Relaxed crystal structures

Y3Si2O6Cl5 (C2/m), relaxed in r2SCAN:
{"group": "C2/m", "cell": {"a": 10.576, "b": 10.386, "c": 11.618, "beta": 103.26}, "sites": [["Y", "4e", 0.25, 0.25, 0], ["Y", "8j", 0.1671, 0.2487, 0.67], ["Si", "8j", 0.0364, 0.1452, 0.1444], ["O", "4g", 0, 0.1397, 0], ["O", "4i", 0.0483, 0, 0.1957], ["O", "8j", 0.0874, 0.2194, 0.8284], ["O", "8j", 0.1743, 0.2183, 0.1715], ["Cl", "4i", 0.2212, 0, 0.6653], ["Cl", "4i", 0.313, 0, 0.0028], ["Cl", "4i", 0.377, 0, 0.3578], ["Cl", "8j", 0.1055, 0.2205, 0.4205]]}

Y2Si2O7 (P-1), relaxed in r2SCAN:
{"group": "P-1", "cell": {"a": 6.608, "b": 6.637, "c": 12.031, "alpha": 94.35, "beta": 88.98, "gamma": 88.16}, "sites": [["Y", "2i", 0.9505, 0.3281, 0.1155], ["Y", "2i", 0.8832, 0.0912, 0.3584], ["Y", "2i", 0.3695, 0.7813, 0.3668], ["Y", "2i", 0.6723, 0.8265, 0.1086], ["Si", "2i", 0.1549, 0.8514, 0.1155], ["Si", "2i", 0.4883, 0.3342, 0.1753], ["Si", "2i", 0.3775, 0.275, 0.4053], ["Si", "2i", 0.144, 0.3737, 0.6192], ["O", "2i", 0.6453, 0.4881, 0.1262], ["O", "2i", 0.6177, 0.1374, 0.2115], ["O", "2i", 0.3003, 0.2942, 0.0943], ["O", "2i", 0.402, 0.4312, 0.3053], ["O", "2i", 0.5857, 0.1732, 0.447], ["O", "2i", 0.2274, 0.096, 0.3766], ["O", "2i", 0.2863, 0.4259, 0.5104], ["O", "2i", 0.2877, 0.2187, 0.6865], ["O", "2i", 0.9626, 0.2283, 0.5752], ["O", "2i", 0.0737, 0.5823, 0.6879], ["O", "2i", 0.2319, 0.9159, -0.0041], ["O", "2i", 0.3479, 0.788, 0.1859], ["O", "2i", 0.0001, 0.6671, 0.0816], ["O", "2i", 1.0026, 0.0143, 0.1854]]}

Y3Si2O8Cl (Pnma), relaxed in r2SCAN:
{"group": "Pnma", "cell": {"a": 6.855, "b": 17.753, "c": 6.182}, "sites": [["Y", "8d", -0.0136, 0.0904, 0.1274], ["Y", "4c", 0.2074, 0.25, 0.6164], ["Si", "8d", -0.0225, 0.0996, 0.6214], ["O", "8d", 0.9669, 0.1759, 0.775], ["O", "8d", 0.1683, 0.1178, 0.4689], ["O", "8d", 0.8039, 0.0947, 0.4463], ["O", "8d", -0.0111, 0.0306, 0.7902], ["Cl", "4c", 0.9583, 0.25, 0.2382]]}

Y2Si2O7 (P21/c), relaxed in r2SCAN:
{"group": "P2_1/n", "cell": {"a": 6.484, "b": 6.604, "c": 12.154, "beta": 103.3}, "sites": [["Y", "4e", 0.6888, 0.3247, 0.8476], ["Y", "4e", 0.6637, 0.11, 0.1367], ["Si", "4e", 0.1753, 0.4217, 0.8875], ["Si", "4e", 0.187, 0.1732, 0.0852], ["O", "4e", -0.0178, 0.4878, 0.7841], ["O", "4e", 0.3268, 0.2749, 0.8309], ["O", "4e", 0.2964, 0.6081, 0.9583], ["O", "4e", 0.0548, 0.2811, 0.9665], ["O", "4e", 0.031, 0.0934, 0.1609], ["O", "4e", 0.3242, -0.0141, 0.0484], ["O", "4e", 0.3639, 0.3339, 0.1468]]}
